Relaxed structures: Im-3m Mo(100) on Fm-3m NdS(100)

8 cells of Mo(100) on 5 of NdS(100), with [011] along [01-3]; the film is strained by +1.8% and +1.8% in the plane and −1.1% along its normal. The learned potential PET-MAD placed the film on the substrate, for up to three pairs of terminations. DFT then relaxed up to 6 Å on each side of the interface, with the rest of the substrate held and the rest of the film rigid, and the same atoms of each slab alone.

The interface (Mo64Nd25S25), relaxed in r2SCAN+rVV10:
114
Lattice="4.0555 8.111 0 -8.111 4.0555 0 0 0 38.4" pbc="T T F"
S -2.027 2.035 6.719
S -6.082 6.091 6.719
S -2.027 6.091 6.719
S 2.029 6.091 6.719
S -2.027 10.146 6.719
Nd 0 0.007 6.978
Nd -4.056 4.062 6.978
Nd 0 4.062 6.978
Nd -4.056 8.118 6.978
Nd 0 8.118 6.978
S 0 0.006 9.807
Nd -2.027 2.033 9.789
S -4.056 4.062 9.807
S 0 4.062 9.807
Nd -6.082 6.089 9.789
Nd -2.027 6.089 9.789
Nd 2.029 6.089 9.789
S -4.056 8.117 9.807
S 0 8.117 9.807
Nd -2.027 10.144 9.789
Nd 0 0 12.746
S -2.028 2.028 12.746
Nd -4.056 4.056 12.746
Nd 0 4.055 12.746
S -6.083 6.083 12.746
S -2.028 6.083 12.746
S 2.028 6.083 12.746
Nd -4.056 8.111 12.746
Nd 0 8.111 12.746
S -2.028 10.139 12.746
S -8.105 4.065 15.584
S -4.049 4.07 15.62
S -0.01 4.054 15.611
Nd 2.021 6.082 15.621
S -4.042 8.116 15.611
S 0.002 8.13 15.575
Nd -2.024 2.03 15.715
Nd -6.083 6.101 15.675
Nd -2.009 6.095 15.703
Nd -2.021 10.153 15.688
S 1.983 6.105 18.377
Nd -0.026 8.069 18.418
Nd 3.985 8.084 18.442
Nd 0.12 4.016 18.519
Nd -3.993 4.08 18.492
S -6 6.089 18.497
Nd -4.081 8.249 18.533
S -2.056 10.215 18.545
S -2 6.126 18.715
S -1.993 1.969 18.756
Mo 1.912 5.907 20.833
Mo -0.313 1.906 20.889
Mo -1.362 4.987 20.928
Mo -5.396 6.689 20.861
Mo -2.109 7.741 20.881
Mo -3 10.762 20.879
Mo 1.01 9.084 20.954
Mo -4.235 3.816 21.153
Mo 0.835 3.872 22.241
Mo -4.233 8.876 22.224
Mo -0.125 6.904 22.29
Mo 2.918 7.863 22.268
Mo -2.165 2.855 22.414
Mo -6.28 4.863 22.357
Mo -3.22 5.886 22.388
Mo -1.176 9.88 22.377
Mo -0.149 1.814 23.946
Mo 1.882 5.866 23.919
Mo -5.25 6.898 23.938
Mo -2.188 7.901 23.946
Mo -3.221 10.922 23.944
Mo -4.228 3.844 24.013
Mo -1.154 4.878 23.959
Mo 0.872 8.89 23.964
Mo 0.861 3.844 25.416
Mo -6.245 4.853 25.443
Mo -0.151 6.882 25.43
Mo 2.887 7.893 25.422
Mo -4.218 8.913 25.412
Mo -1.175 9.921 25.448
Mo -2.182 2.826 25.46
Mo -3.202 5.877 25.452
Mo -0.157 1.813 27.047
Mo -4.212 3.841 27.047
Mo -1.17 4.855 27.047
Mo 1.871 5.869 27.047
Mo -5.226 6.883 27.047
Mo -2.184 7.897 27.047
Mo 0.857 8.911 27.047
Mo -3.198 10.938 27.047
Mo -2.183 2.83 28.557
Mo 0.859 3.844 28.557
Mo -6.238 4.858 28.557
Mo -3.196 5.871 28.557
Mo -0.155 6.885 28.557
Mo 2.887 7.899 28.557
Mo -4.21 8.913 28.557
Mo -1.169 9.927 28.557
Mo -0.154 1.816 30.202
Mo -4.209 3.844 30.202
Mo -1.167 4.858 30.202
Mo 1.874 5.871 30.202
Mo -5.223 6.885 30.202
Mo -2.181 7.899 30.202
Mo 0.86 8.913 30.202
Mo -3.195 10.941 30.202
Mo -2.178 2.832 31.51
Mo 0.864 3.846 31.51
Mo -6.233 4.86 31.51
Mo -3.192 5.874 31.51
Mo -0.15 6.887 31.51
Mo 2.892 7.901 31.51
Mo -4.205 8.915 31.51
Mo -1.164 9.929 31.51

The strained slab of Im-3m Mo(100) alone (Mo64), relaxed in r2SCAN+rVV10:
64
Lattice="4.0555 8.111 0 -8.111 4.0555 0 0 0 24" pbc="T T F"
Mo -0.143 1.836 6.736
Mo -4.199 3.863 6.736
Mo -1.157 4.877 6.736
Mo 1.885 5.891 6.736
Mo -5.212 6.905 6.736
Mo -2.171 7.919 6.736
Mo 0.871 8.933 6.736
Mo -3.185 10.961 6.736
Mo -2.172 2.85 8.054
Mo 0.869 3.864 8.054
Mo -6.228 4.878 8.054
Mo -3.186 5.891 8.054
Mo -0.144 6.905 8.054
Mo 2.897 7.919 8.054
Mo -4.2 8.933 8.054
Mo -1.158 9.947 8.054
Mo -0.145 1.835 9.699
Mo -4.201 3.863 9.699
Mo -1.159 4.877 9.699
Mo 1.882 5.891 9.699
Mo -5.215 6.905 9.699
Mo -2.173 7.919 9.699
Mo 0.869 8.933 9.699
Mo -3.187 10.96 9.699
Mo -2.173 2.848 11.172
Mo 0.868 3.862 11.172
Mo -6.229 4.876 11.172
Mo -3.187 5.89 11.172
Mo -0.146 6.904 11.172
Mo 2.896 7.918 11.172
Mo -4.201 8.932 11.172
Mo -1.159 9.946 11.172
Mo -0.146 1.834 12.791
Mo -4.202 3.862 12.791
Mo -1.16 4.876 12.791
Mo 1.881 5.89 12.791
Mo -5.216 6.904 12.791
Mo -2.174 7.918 12.791
Mo 0.868 8.932 12.791
Mo -3.188 10.959 12.791
Mo -2.172 2.851 14.302
Mo 0.869 3.865 14.302
Mo -6.228 4.879 14.302
Mo -3.186 5.893 14.302
Mo -0.145 6.906 14.302
Mo 2.897 7.92 14.302
Mo -4.2 8.934 14.302
Mo -1.158 9.948 14.302
Mo -0.143 1.837 15.947
Mo -4.199 3.865 15.947
Mo -1.157 4.879 15.947
Mo 1.885 5.893 15.947
Mo -5.213 6.906 15.947
Mo -2.171 7.92 15.947
Mo 0.871 8.934 15.947
Mo -3.185 10.962 15.947
Mo -2.167 2.853 17.255
Mo 0.874 3.867 17.255
Mo -6.223 4.881 17.255
Mo -3.181 5.895 17.255
Mo -0.14 6.908 17.255
Mo 2.902 7.922 17.255
Mo -4.195 8.936 17.255
Mo -1.153 9.95 17.255
